Relaxed structures from a DFT study of the asymmetric 48.6° grain boundary (2 -5 0)/(-14 -1 8) (Σ87) in L12 Al3Sc

They can include metastable forms and reference structures, such as a clean host or a free molecule. Learned potentials proposed many of the starting structures, and made any amorphous part.

A form of the boundary (378 Al and 126 Sc atoms), relaxed in r2SCAN:
504
Lattice="12.2598 0 -0.0035 0 22.0071 0.0185 -0.3626 -4.0718 32.8428" pbc="T T T"
Al 6.13 0 0
Al 10.224 -0.003 0.017
Al 2.056 6.439 0.387
Al 6.142 6.442 0.385
Al 10.212 6.443 0.398
Al 4.079 17.455 0.372
Al 8.163 17.453 0.367
Al 12.252 17.46 0.365
Al 2.047 12.899 0.747
Al 6.121 12.904 0.749
Sc 0.004 1.902 0.773
Sc 4.085 1.903 0.766
Sc 8.181 1.895 0.768
Al 10.209 12.9 0.757
Al 4.102 8.345 1.145
Al 6.12 19.347 1.134
Al 2.035 19.363 1.136
Al 10.212 19.355 1.142
Al -0.004 8.342 1.15
Al 8.176 8.343 1.158
Al 6.137 3.792 1.529
Al 10.218 3.79 1.525
Sc 0.009 14.803 1.495
Sc 4.085 14.797 1.502
Sc 8.142 14.797 1.518
Al 2.051 3.789 1.553
Al 2.048 10.236 1.895
Al 6.136 10.246 1.915
Al 10.212 10.243 1.91
Al 8.186 21.243 1.899
Al -0.007 21.251 1.922
Al 4.077 21.26 1.904
Sc 0.01 5.691 2.275
Sc 4.102 5.698 2.294
Sc 8.167 5.682 2.301
Al 2.052 16.709 2.277
Al 6.1 16.704 2.294
Al 10.2 16.692 2.255
Al 2.035 1.104 2.642
Al -0.002 12.138 2.641
Al 4.088 12.138 2.644
Al 6.132 1.133 2.669
Al 10.241 1.126 2.688
Al 8.17 12.132 2.658
Al 6.138 7.583 3.039
Sc -0.002 18.594 3.022
Sc 4.063 18.611 3.024
Sc 8.157 18.59 3.033
Al 2.052 7.57 3.077
Al 10.219 7.569 3.076
Al 8.171 3.016 3.421
Al 6.105 14.048 3.429
Al 10.209 14.032 3.373
Al 2.051 14.059 3.389
Al -0.03 3.051 3.483
Al 4.127 3.051 3.451
Sc 0.004 9.473 3.797
Sc 4.096 9.469 3.81
Sc 8.174 9.487 3.846
Al 2.03 20.488 3.811
Al 6.109 20.486 3.757
Al 10.243 20.482 3.845
Al -0.004 15.95 4.116
Al 6.106 4.919 4.232
Al 10.249 4.874 4.171
Al 2.054 4.951 4.219
Al 8.123 15.944 4.18
Al 4.087 15.982 4.214
Al 2.035 11.379 4.533
Sc 0.013 0.395 4.64
Sc 4.05 0.414 4.591
Sc 8.222 0.371 4.556
Al 6.125 11.378 4.617
Al 10.24 11.385 4.565
Al 10.188 17.838 4.901
Al 2.052 2.393 5.028
Al 0.017 6.773 4.982
Al 4.122 6.791 5.01
Al 8.152 6.825 4.977
Al 2.086 17.888 5.04
Al 5.992 17.854 5.058
Al 6.118 2.24 5.342
Sc 0.023 13.315 5.261
Sc 4.059 13.267 5.256
Sc 8.176 13.276 5.267
Al 10.23 2.261 5.403
Al 2.037 8.7 5.721
Al 6.139 8.653 5.724
Al 10.255 8.731 5.726
Al 8.142 19.72 5.659
Al 0.014 19.728 5.793
Al 4.043 19.768 5.756
Al 10.188 15.162 5.947
Sc 8.13 4.157 6.024
Al 2.101 15.292 6.056
Al 6.031 15.247 6.204
Al 6.2 -0.487 6.261
Sc 4.063 4.075 6.294
Sc 0.163 4.038 6.392
Al 3.982 10.631 6.435
Al 2.015 -0.638 6.499
Al 0.062 10.597 6.483
Al 10.207 6.051 6.576
Al 8.241 10.715 6.554
Al 10.278 -0.342 6.691
Al 2.085 6.175 6.692
Sc -0.05 17 6.708
Sc 8.094 17.103 6.807
Al 6.162 6.03 6.976
Al 1.998 12.522 7.129
Al 7.984 1.517 7.216
Al 10.296 12.595 7.191
Al 6.165 12.654 7.402
Al 2.373 1.826 7.47
Al 10.136 19.081 7.461
Sc 4.159 7.918 7.725
Sc 8.293 7.955 7.7
Sc 12.15 7.783 7.805
Al 3.951 14.429 7.794
Al 5.733 18.968 7.767
Al 10.025 3.347 7.903
Al 8.261 14.345 7.94
Al 12.015 1.363 8.043
Al 6.027 10.005 7.994
Al 0.153 14.393 8.026
Sc 2.119 18.857 8.013
Sc 4.363 -0.259 8.21
Al 6.37 3.531 8.155
Al 10.363 10.127 8.194
Al 2.063 9.749 8.251
Sc 7.966 20.825 8.349
Al 10.156 16.103 8.424
Al 2.292 4.539 8.651
Al 4.102 16.937 8.777
Al 10.101 5.932 9.121
Sc 3.787 11.896 9.145
Al 1.755 -0.546 9.199
Al 9.478 1.097 9.308
Al 4.365 2.506 9.303
Al 11.71 18.176 9.291
Al 8.053 10.484 9.415
Sc 0.345 11.662 9.363
Al 1.412 16.385 9.399
Al 12.031 4.078 9.512
Al 7.471 5.593 9.504
Sc 6.008 15.002 9.591
Al 10.467 13.686 9.659
Al 2.296 7.189 9.771
Sc 11.298 -1.01 9.932
Al 6.593 0.84 9.919
Sc 8.747 18.102 9.889
Al 3.943 19.58 10.001
Al 10.095 8.5 10.126
Sc 1.762 2.143 10.292
Sc 4.573 5.256 10.319
Al 5.298 10 10.375
Al 7.93 13.093 10.367
Al 9.33 3.67 10.464
Al 3.287 14.561 10.46
Al 12.104 6.742 10.712
Al 5.993 17.683 10.689
Sc 7.284 8.157 10.88
Al 2.472 9.782 10.913
Al 10.709 16.173 10.884
Al 1.268 19.251 10.871
Al 3.878 0.243 11.002
Al 8.732 -1.317 11.074
Al 6.638 3.321 11.103
Al 11.369 1.753 11.174
Sc 10.005 11.286 11.186
Al 5.328 12.763 11.34
Sc 0.522 14.294 11.333
Al 1.841 4.859 11.411
Al 7.998 15.825 11.548
Al 4.486 7.82 11.618
Sc 3.257 17.276 11.592
Al 9.328 6.303 11.685
Al 12.128 9.411 11.76
Al 10.739 18.839 11.833
Sc 5.99 20.401 11.752
Al 1.127 -0.147 11.938
Al 2.529 12.36 11.984
Sc 8.646 1.392 12.074
Al 3.896 2.947 12.09
Al 7.319 10.84 12.108
Sc 11.402 4.426 12.365
Al 6.595 5.918 12.387
Al 10.039 13.914 12.35
Al 5.288 15.429 12.406
Al 0.521 16.95 12.485
Sc 1.841 7.487 12.67
Al 7.984 18.467 12.656
Al 3.259 19.975 12.737
Al 10.721 -0.52 12.843
Al 9.351 8.983 12.783
Al 5.927 1.037 12.874
Sc 4.562 10.492 12.944
Al -0.133 11.996 12.927
Al 1.166 2.534 13.077
Al 8.664 4.036 13.223
Sc 7.327 13.531 13.206
Al 2.559 15.036 13.25
Al 3.889 5.562 13.267
Al 11.388 7.106 13.486
Sc 10.021 16.578 13.519
Al 5.29 18.082 13.502
Al 7.972 -0.882 13.734
Al 6.614 8.574 13.65
Sc 0.516 19.589 13.659
Sc 3.223 0.651 13.806
Al 1.849 10.128 13.77
Al 9.365 11.639 13.944
Al 10.7 2.142 13.97
Sc 5.939 3.672 14.031
Al 4.584 13.167 14.033
Al 1.159 5.191 14.24
Al 12.097 14.669 14.16
Al 7.297 16.197 14.315
Sc 8.657 6.689 14.386
Al 2.566 17.703 14.401
Al 3.903 8.218 14.505
Al 5.277 -1.252 14.599
Sc 11.402 9.752 14.645
Al 10.032 19.237 14.557
Al 0.491 0.254 14.731
Al 7.971 1.773 14.846
Al 6.628 11.261 14.84
Al 3.216 3.297 14.947
Sc 1.869 12.774 14.886
Al 10.703 4.804 15.147
Al 9.348 14.297 15.11
Al 5.931 6.314 15.235
Sc 4.588 15.811 15.202
Al -0.16 17.327 15.321
Al 1.16 7.849 15.41
Sc 7.305 18.85 15.446
Al 2.555 -1.644 15.509
Sc 10.012 -0.123 15.646
Al 8.668 9.354 15.556
Al 5.264 1.395 15.717
Al 3.903 10.894 15.684
Al 11.41 12.402 15.802
Sc 0.486 2.906 15.873
Al 7.977 4.42 16.008
Al 6.625 13.914 15.984
Sc 3.206 5.945 16.111
Al 1.871 15.426 16.07
Al 9.343 16.951 16.246
Al 10.713 7.457 16.289
Al 4.591 18.466 16.297
Al 12.074 -2.022 16.42
Sc 5.944 8.981 16.423
Al 7.297 -0.503 16.549
Al 2.545 1.012 16.601
Al 1.175 10.506 16.557
Sc 8.682 12.018 16.735
Al 10.017 2.537 16.776
Al 3.911 13.542 16.838
Al 5.263 4.049 16.862
Al 0.478 5.561 17.044
Sc 11.402 15.057 16.973
Al 6.624 16.568 17.13
Al 7.985 7.069 17.162
Sc 1.876 18.085 17.201
Al 3.22 8.609 17.29
Al 9.333 19.607 17.337
Sc 4.583 -0.888 17.4
Al 10.727 10.114 17.436
Al 12.048 0.636 17.526
Sc 7.3 2.152 17.644
Al 5.956 11.649 17.611
Al 2.54 3.666 17.736
Al 1.185 13.159 17.699
Al 8.672 14.666 17.899
Sc 10.019 5.189 17.96
Al 5.26 6.702 18.006
Al 3.916 16.19 18
Al 11.396 17.709 18.115
Sc 0.486 8.211 18.201
Al 6.611 19.214 18.247
Al 1.856 -1.274 18.289
Al 7.985 9.745 18.342
Al 9.322 0.26 18.445
Al 4.591 1.766 18.531
Sc 3.231 11.274 18.46
Al 10.728 12.772 18.606
Al 12.051 3.293 18.683
Al 7.304 4.796 18.813
Sc 5.949 14.291 18.815
Al 2.522 6.324 18.902
Al 1.187 15.821 18.876
Sc 8.665 17.312 19.04
Al 10.039 7.835 19.077
Al 3.916 18.845 19.112
Sc 11.372 -1.626 19.187
Al 5.274 9.389 19.196
Al 6.598 -0.119 19.344
Sc 1.867 1.385 19.328
Al 0.5 10.857 19.36
Al 9.329 2.927 19.596
Sc 4.561 4.431 19.64
Al 7.999 12.401 19.579
Al 3.224 13.927 19.623
Al 10.722 15.428 19.769
Al 12.021 5.967 19.919
Sc 7.326 7.47 19.902
Al 5.961 16.926 19.972
Al 1.167 18.483 20.004
Al 8.629 -2.013 20.109
Al 2.537 8.98 20.063
Al 3.904 -0.504 20.19
Sc 10.047 10.476 20.176
Al 11.367 1.013 20.361
Al 6.6 2.534 20.44
Al 1.849 4.049 20.496
Al 5.293 12.045 20.459
Sc 0.485 13.537 20.481
Al 4.569 7.122 20.738
Al 7.992 15.015 20.756
Sc 3.242 16.571 20.772
Al 9.358 5.603 20.862
Al 10.76 18.11 20.908
Al 1.149 -0.876 21.013
Sc 5.898 -2.438 21.094
Al 12.02 8.552 21.083
Al 7.402 10.143 21.228
Al 2.559 11.66 21.161
Sc 8.631 0.687 21.254
Al 3.89 2.138 21.298
Al 10.047 13.104 21.435
Sc 11.366 3.669 21.513
Al 6.56 5.2 21.506
Sc 1.883 6.676 21.66
Al 5.25 14.642 21.743
Al 0.519 16.21 21.672
Al 8.009 17.719 21.844
Al 3.156 19.28 21.772
Al 9.416 8.181 21.933
Al 10.62 -1.288 21.975
Al 1.179 1.79 21.962
Sc 4.604 9.806 21.966
Al -0.216 11.221 22.134
Al 5.895 0.279 22.157
Al 8.601 3.402 22.386
Al 2.558 14.293 22.382
Al 3.958 4.869 22.479
Al 6.59 7.963 22.471
Sc 7.314 12.707 22.527
Sc 10.126 15.82 22.554
Al 1.793 9.463 22.72
Al 7.945 -1.617 22.845
Al 5.295 17.122 22.928
Sc 0.59 18.973 22.914
Sc 3.141 -0.139 22.957
Al 9.592 10.774 23.075
Al 1.421 4.277 23.187
Sc 5.88 2.961 23.255
Al 4.417 12.37 23.342
Al -0.143 13.885 23.334
Al 10.476 1.578 23.447
Al 3.835 7.478 23.431
Sc 11.543 6.301 23.484
Al 7.522 15.457 23.543
Al 2.41 16.866 23.539
Al 0.178 -0.213 23.555
Al 10.133 18.509 23.647
Sc 8.101 6.067 23.701
Al 1.787 12.03 23.725
Al 7.786 1.026 24.069
Al 9.596 13.424 24.195
Al 1.732 1.86 24.422
Sc 3.921 -2.862 24.497
Al 9.825 8.214 24.595
Sc 7.525 18.222 24.636
Al 1.525 7.836 24.652
Al 5.518 14.432 24.691
Sc 9.769 -0.894 24.833
Al 11.734 3.57 24.82
Al -0.127 16.6 24.803
Al 3.627 3.618 24.907
Al 5.861 7.958 24.852
Al 1.863 14.616 24.943
Sc -0.262 10.18 25.041
Al 6.154 -1.005 25.079
Al 7.937 3.534 25.052
Sc 3.595 10.008 25.147
Sc 7.729 10.045 25.121
Al 1.752 -1.118 25.385
Al 5.723 5.308 25.444
Al 9.515 16.136 25.376
Al 3.904 16.446 25.63
Al 1.592 5.368 25.655
Al 9.89 5.441 25.717
Al 5.726 11.933 25.87
Sc 3.794 0.859 26.039
Sc 11.938 0.963 26.138
Al 9.803 11.788 26.155
Al 1.61 18.305 26.155
Al 3.647 7.248 26.293
Al 1.681 11.911 26.27
Al 9.873 18.601 26.347
Al 7.906 7.332 26.411
Al 11.826 7.366 26.363
Sc 11.725 13.925 26.455
Al 5.857 2.715 26.642
Sc 7.825 13.887 26.552
Al 5.688 18.449 26.585
Al 9.787 2.671 26.79
Sc 3.758 13.806 26.822
Al 1.7 2.801 26.899
Al 7.845 -1.806 27.09
Al 11.874 -1.765 27.053
Al 1.633 9.232 27.121
Al 5.749 9.31 27.122
Al 9.851 9.263 27.125
Al 3.746 -1.757 27.187
Al 1.658 15.702 27.443
Al 5.77 15.723 27.504
Sc 11.865 4.648 27.585
Sc 3.712 4.687 27.579
Sc 7.828 4.696 27.59
Al 5.896 0.109 27.789
Al 9.802 0.075 27.806
Al 7.766 11.172 27.836
Al 9.836 15.569 27.818
Al 1.699 0.125 27.945
Al 3.736 11.137 27.869
Al 11.871 11.189 27.864
Al 5.763 6.584 28.229
Sc 11.875 17.568 28.206
Al 1.648 6.578 28.281
Al 9.853 6.584 28.313
Sc 7.838 17.549 28.256
Sc 3.666 17.592 28.29
Al 7.801 1.981 28.632
Al 5.782 13.044 28.614
Al 9.834 13.012 28.627
Al 3.765 2.019 28.666
Al 11.892 2.013 28.73
Al 1.638 13.088 28.676
Al 1.645 -2.519 29.001
Al 9.858 -2.525 29.035
Sc 3.714 8.476 29
Sc 7.792 8.494 29.036
Sc 11.884 8.489 29.049
Al 5.779 -2.523 29.089
Al 5.783 3.914 29.417
Al 3.717 14.947 29.425
Al 7.761 14.912 29.395
Al 11.918 14.912 29.363
Al 1.679 3.931 29.473
Al 9.836 3.904 29.457
Sc 3.73 -0.627 29.813
Sc 7.825 -0.649 29.822
Sc 11.89 -0.631 29.824
Al 1.668 10.394 29.77
Al 5.75 10.379 29.808
Al 9.836 10.393 29.77
Al 3.718 5.831 30.188
Al 7.799 5.825 30.202
Al 11.89 5.824 30.205
Al 1.647 16.837 30.158
Al 5.756 16.83 30.177
Al 9.853 16.859 30.204
Sc 3.721 12.28 30.545
Al 1.688 1.271 30.591
Al 5.788 1.259 30.552
Al 9.836 1.254 30.569
Sc 7.786 12.265 30.552
Sc 11.878 12.272 30.571
Al 3.702 -3.28 30.947
Al 7.81 -3.297 30.942
Al 11.894 -3.288 30.924
Al 1.676 7.719 30.936
Al 5.751 7.716 30.931
Al 9.84 7.727 30.951
Sc 3.745 3.166 31.329
Sc 7.803 3.166 31.344
Al 1.67 14.173 31.321
Al 5.751 14.171 31.317
Al 9.837 14.173 31.293
Sc 11.879 3.16 31.351
Al 1.676 -1.392 31.704
Al 5.767 -1.384 31.712
Al 9.853 -1.4 31.71
Al 3.712 9.619 31.688
Al 7.786 9.618 31.701
Al 11.892 9.621 31.696
Al 1.679 5.063 32.089
Al 5.766 5.059 32.097
Al 9.841 5.064 32.099
Sc 3.707 16.068 32.078
Sc 7.803 16.06 32.08
Sc 11.883 16.06 32.073
Al 1.676 11.52 32.448
Al 3.725 0.51 32.479
Al 7.809 0.508 32.475
Al 11.895 0.503 32.477
Al 5.746 11.521 32.461
Al 9.832 11.523 32.459
Al 1.664 -4.041 32.811
Sc -0.363 6.932 32.843
Sc 7.805 6.934 32.846
Sc 3.72 6.957 32.843
